Relaxed structures: GaSb/In0.0625Al0.9375As on In0.55Ga0.45As(110)

Each layer is strained to the substrate's lattice, and an alloy is one quasirandom cell.

Bulk GaSb, strained in its (110) plane (GaSb), relaxed in r2SCAN+rVV10:
{"group": "Imm2", "cell": {"a": 4.165, "b": 4.422, "c": 5.89}, "sites": [["Ga", "2a", 0, 0, 0.005], ["Sb", "2b", 0, 0.5, 0.245]]}

Bulk In0.0625Al0.9375As, strained in its (110) plane (In0.0625Al0.9375As), relaxed in r2SCAN+rVV10:
{"group": "Pmm2", "cell": {"a": 7.906, "b": 8.33, "c": 11.78}, "sites": [["Al", "1a", 0, 0, 0.4987], ["Al", "1b", 0, 0.5, 0.4985], ["Al", "1b", 0, 0.5, 0.9983], ["Al", "1c", 0.5, 0, 0.4989], ["Al", "1c", 0.5, 0, 0.9997], ["Al", "1d", 0.5, 0.5, 0.4979], ["Al", "1d", 0.5, 0.5, 0.9987], ["Al", "4i", 0.2515, 0.2515, 0.2504], ["Al", "4i", 0.2524, 0.2519, 0.7465], ["As", "2e", 0.2501, 0, 0.6265], ["As", "2e", 0.261, 0, 0.1338], ["As", "2f", 0.2499, 0.5, 0.1266], ["As", "2f", 0.2518, 0.5, 0.6246], ["As", "2g", 0, 0.2502, 0.3768], ["As", "2g", 0, 0.2624, 0.8691], ["As", "2h", 0.5, 0.2496, 0.8769], ["As", "2h", 0.5, 0.2512, 0.3783], ["In", "1a", 0, 0, 0.9965]]}

A superlattice of the two layers (30 Al, 32 As, 32 Ga, 2 In and 32 Sb atoms), relaxed in r2SCAN:
128
Lattice="8.3297 0 0 0 11.78 0 0 0 33.4981" pbc="T T T"
Ga 4.165 0.099 1.032
Ga 0 5.989 1.03
Ga 4.165 5.991 1.036
Ga 0 0.098 1.058
Sb 2.084 4.423 1.082
Sb 6.246 4.423 1.082
Sb 2.082 10.313 1.085
Sb 6.248 10.313 1.085
Sb 0 1.503 3.284
Sb 4.165 1.498 3.273
Ga 2.084 3.045 3.315
Ga 6.246 3.045 3.315
Sb 0 7.386 3.272
Sb 4.165 7.386 3.276
Ga 2.083 8.931 3.314
Ga 6.247 8.931 3.314
Ga 0 0.09 5.497
Ga 4.165 0.09 5.497
Sb 2.083 4.447 5.527
Sb 6.247 4.447 5.527
Ga 0 5.981 5.497
Ga 4.165 5.98 5.496
Sb 2.082 10.335 5.526
Sb 6.248 10.335 5.526
Sb 0 1.504 7.707
Sb 4.165 1.499 7.719
Ga 2.084 3.034 7.738
Ga 6.246 3.034 7.738
Sb 0 7.386 7.72
Sb 4.165 7.387 7.714
Ga 2.083 8.919 7.737
Ga 6.247 8.919 7.737
Ga 0 0.085 9.908
Ga 4.165 0.086 9.934
Ga 0 5.978 9.939
Ga 4.165 5.979 9.928
Sb 2.082 10.334 9.95
Sb 6.248 10.334 9.95
Sb 2.083 4.443 9.955
Sb 6.247 4.443 9.955
Sb 0 1.489 12.116
Sb 4.165 7.404 12.13
Sb 4.165 1.491 12.153
Ga 2.081 3.023 12.169
Ga 6.249 3.023 12.169
Sb 0 7.39 12.154
Ga 2.079 8.931 12.174
Ga 6.251 8.931 12.174
Ga 0 0.086 14.322
Ga 4.165 5.98 14.321
Ga 4.165 0.094 14.373
Sb 2.088 4.442 14.383
Sb 6.241 4.442 14.383
Ga 0 5.98 14.367
Sb 2.085 10.325 14.408
Sb 6.245 10.325 14.408
Sb 0 1.554 16.484
Sb 4.165 1.47 16.61
Ga 2.104 3.068 16.637
Ga 6.226 3.068 16.637
Sb 4.165 7.31 16.571
Sb 0 7.354 16.605
Ga 2.103 8.892 16.629
Ga 6.226 8.892 16.629
As 2.082 4.4 18.718
As 6.247 4.4 18.718
Al 4.165 5.779 18.75
As 2.181 10.202 18.706
As 6.149 10.202 18.706
In 0 11.671 18.703
Al 0 5.783 18.755
Al 4.165 11.669 18.755
As 4.165 1.444 20.684
Al 2.093 2.882 20.676
Al 6.237 2.882 20.676
As 0 7.334 20.684
As 4.165 7.311 20.693
Al 2.097 8.731 20.677
Al 6.233 8.731 20.677
As 0 1.523 20.757
As 2.091 4.404 22.633
As 6.238 4.404 22.633
Al 0 5.824 22.65
Al 4.165 5.813 22.649
As 2.08 10.278 22.63
As 6.25 10.278 22.63
Al 0 11.723 22.645
Al 4.165 11.711 22.649
As 0 1.52 24.541
As 4.165 1.442 24.62
Al 2.094 2.899 24.598
Al 6.236 2.899 24.598
As 0 7.332 24.618
As 4.165 7.307 24.609
Al 2.098 8.744 24.589
Al 6.232 8.744 24.589
As 2.083 4.388 26.583
As 6.247 4.388 26.583
Al 0 5.823 26.59
Al 4.165 5.818 26.595
As 2.186 10.188 26.583
As 6.144 10.188 26.583
In 0 11.692 26.616
Al 4.165 11.711 26.592
As 4.165 1.445 28.565
Al 2.096 2.903 28.571
Al 6.234 2.903 28.571
As 0 7.326 28.566
As 4.165 7.294 28.591
Al 2.1 8.734 28.57
Al 6.23 8.734 28.57
As 0 1.531 28.69
As 2.087 4.403 30.535
As 6.242 4.403 30.535
Al 0 5.812 30.538
As 2.081 10.283 30.508
As 6.249 10.283 30.508
Al 4.165 11.699 30.529
Al 4.165 5.807 30.566
Al 0 11.704 30.567
Al 2.081 2.837 32.447
Al 6.249 2.837 32.447
Al 2.08 8.74 32.441
Al 6.249 8.74 32.441
As 0 1.454 32.506
As 4.165 1.458 32.469
As 0 7.355 32.472
As 4.165 7.364 32.484
